Relaxed point defects in MgPd8Zn2 (C2/m)

Each is one defect in a periodic cell, named by the atoms that it adds and removes. Nearby atoms may have rearranged, and its site needn't be the most stable one. Unless it was free, the lattice is the bulk crystal's, which may come from another functional.

One Mg vacancy (Mg5Pd48Zn12), relaxed in r2SCAN:
65
Lattice="5.0031 -6.002 5.8947 5.0031 6.002 5.8947 -13.7013 0 0.0425" pbc="T T T"
Pd -2.504 0 0.448
Pd -5.178 0 1.225
Pd -7.941 0 1.62
Zn -3.711 -2 2.093
Zn -10.575 0 2.109
Zn -3.711 2 2.093
Pd 0.493 0 2.681
Pd -6.334 -2.004 2.767
Pd -6.334 2.004 2.767
Pd -9.193 -1.995 3.199
Pd -2.354 0 3.169
Pd -9.193 1.995 3.199
Zn 1.881 -2.005 3.817
Zn 1.881 2.005 3.817
Zn -4.966 0 3.869
Pd -7.586 -4.007 4.349
Pd -0.728 -2.009 4.295
Pd -7.572 0 4.324
Pd -0.728 2.009 4.295
Pd -7.586 4.007 4.349
Pd 3.413 -3.999 4.698
Pd -3.459 -2.003 4.738
Pd 3.401 0 4.705
Pd -3.459 2.003 4.738
Pd 3.413 3.999 4.698
Pd 0.791 -4.021 5.438
Pd 0.771 0 5.401
Pd 0.791 4.021 5.438
Pd -6.081 -2.003 5.47
Pd -6.081 2.003 5.47
Mg -1.848 -4.009 5.916
Mg 5.003 -1.992 5.895
Mg -1.848 0 5.916
Mg 5.003 1.992 5.895
Mg -1.848 4.009 5.916
Pd -4.486 -4.021 6.394
Pd 2.386 -2.003 6.362
Pd -4.466 0 6.431
Pd 2.386 2.003 6.362
Pd -4.486 4.021 6.394
Pd -7.108 -3.999 7.134
Pd -0.236 -2.003 7.094
Pd -7.096 0 7.127
Pd -0.236 2.003 7.094
Pd -7.108 3.999 7.134
Pd 3.891 -4.007 7.483
Pd -2.968 -2.009 7.537
Pd 3.877 0 7.508
Pd -2.968 2.009 7.537
Pd 3.891 4.007 7.483
Zn -5.577 -2.005 8.015
Zn 1.271 0 7.963
Zn -5.577 2.005 8.015
Pd 5.498 -1.995 8.633
Pd 5.498 1.995 8.633
Pd -1.341 0 8.663
Pd 2.639 -2.004 9.065
Pd 2.639 2.004 9.065
Pd -4.188 0 9.151
Zn 0.015 -2 9.739
Zn 6.88 0 9.723
Zn 0.015 2 9.739
Pd 4.246 0 10.212
Pd 1.483 0 10.607
Pd -1.191 0 11.384

One Pd vacancy (Mg6Pd47Zn12), relaxed in r2SCAN:
65
Lattice="5.0031 -6.002 5.8947 5.0031 6.002 5.8947 -13.7013 0 0.0425" pbc="T T T"
Mg 0.007 0 0.064
Pd -2.615 0 0.493
Pd -5.246 0 1.209
Pd -7.977 0 1.627
Zn -3.72 -1.986 2.096
Zn -10.59 0 2.111
Zn -3.72 1.986 2.096
Pd -6.356 -1.99 2.769
Pd -6.356 1.99 2.769
Pd 0.536 0 2.862
Pd -9.219 -2.002 3.198
Pd -2.323 0 3.193
Pd -9.219 2.002 3.198
Zn 1.866 -2.027 3.814
Zn 1.866 2.027 3.814
Zn -4.992 0 3.857
Pd -7.586 -4.002 4.33
Pd -0.71 -2.002 4.325
Pd -7.631 0 4.341
Pd -0.71 2.002 4.325
Pd -7.586 4.002 4.33
Pd 3.39 -4.001 4.722
Pd -3.443 -1.992 4.727
Pd 3.265 0 4.678
Pd -3.443 1.992 4.727
Pd 3.39 4.001 4.722
Pd 0.769 -4.003 5.448
Pd 0.769 4.003 5.448
Pd -6.08 -1.993 5.464
Pd -6.08 1.993 5.464
Mg -1.854 -4.009 5.903
Mg 4.983 -1.997 5.895
Mg -1.688 0 5.894
Mg 4.983 1.997 5.895
Mg -1.854 4.009 5.903
Pd 2.337 -1.953 6.329
Pd 2.337 1.953 6.329
Pd -4.468 -3.997 6.388
Pd -4.423 0 6.391
Pd -4.468 3.997 6.388
Pd -7.091 -4.002 7.134
Pd -0.224 -2.009 7.109
Pd -7.071 0 7.129
Pd -0.224 2.009 7.109
Pd -7.091 4.002 7.134
Pd 3.886 -3.99 7.52
Pd -2.943 -1.997 7.522
Pd 3.887 0 7.472
Pd -2.943 1.997 7.522
Pd 3.886 3.99 7.52
Zn 1.269 0 7.88
Zn -5.561 -1.994 8.009
Zn -5.561 1.994 8.009
Pd 5.51 -1.989 8.639
Pd -1.318 0 8.646
Pd 5.51 1.989 8.639
Pd 2.628 -1.992 9.039
Pd 2.628 1.992 9.039
Pd -4.197 0 9.105
Zn 0.028 -2.012 9.741
Zn 6.881 0 9.731
Zn 0.028 2.012 9.741
Pd 4.259 0 10.187
Pd 1.532 0 10.598
Pd -1.08 0 11.354

One Zn vacancy (Mg6Pd48Zn11), relaxed in r2SCAN:
65
Lattice="5.0031 -6.002 5.8947 5.0031 6.002 5.8947 -13.7013 0 0.0425" pbc="T T T"
Pd -2.635 0 0.473
Pd -5.268 0 1.209
Pd -8.018 0 1.63
Zn -3.734 -2 2.09
Zn -3.734 2 2.09
Pd 0.463 0 2.717
Pd -6.354 -2.001 2.763
Pd -6.354 2.001 2.763
Pd -9.201 -1.981 3.203
Pd -2.363 0 3.178
Pd -9.201 1.981 3.203
Zn 1.902 -1.948 3.79
Zn -4.968 0 3.844
Zn 1.902 1.948 3.79
Pd -7.583 -4.009 4.337
Pd -0.726 -1.999 4.303
Pd -7.568 0 4.328
Pd -0.726 1.999 4.303
Pd -7.583 4.009 4.337
Pd 3.383 -3.992 4.692
Pd -3.455 -2.007 4.728
Pd 3.429 0 4.7
Pd -3.455 2.007 4.728
Pd 3.383 3.992 4.692
Pd 0.764 -3.997 5.439
Pd 0.79 0 5.41
Pd 0.764 3.997 5.439
Pd -6.076 -2.009 5.467
Pd -6.076 2.009 5.467
Mg -1.857 -4.006 5.915
Mg -8.684 -2.018 5.946
Mg -1.837 0 5.931
Mg -8.684 2.018 5.946
Mg -1.857 4.006 5.915
Pd -4.475 -4.013 6.412
Pd 2.387 -1.996 6.353
Pd -4.462 0 6.386
Pd 2.387 1.996 6.353
Pd -4.475 4.013 6.412
Pd -7.087 -4.031 7.137
Pd -0.233 -1.995 7.109
Pd -7.077 0 7.134
Pd -0.233 1.995 7.109
Pd -7.087 4.031 7.137
Pd 3.876 -4.001 7.497
Pd -2.964 -2 7.529
Pd 3.894 0 7.494
Pd -2.964 2 7.529
Pd 3.876 4.001 7.497
Zn -5.571 -2.025 8.007
Zn 1.281 0 7.976
Zn -5.571 2.025 8.007
Pd 5.522 -2.014 8.635
Pd 5.522 2.014 8.635
Pd -1.328 0 8.695
Pd 2.649 -1.999 9.059
Pd -4.212 0 9.084
Pd 2.649 1.999 9.059
Zn 6.878 0 9.717
Zn 0.027 -2.001 9.752
Zn 0.027 2.001 9.752
Pd 4.273 0 10.188
Pd 1.534 0 10.619
Pd -1.064 0 11.425
Mg -3.704 0 11.817
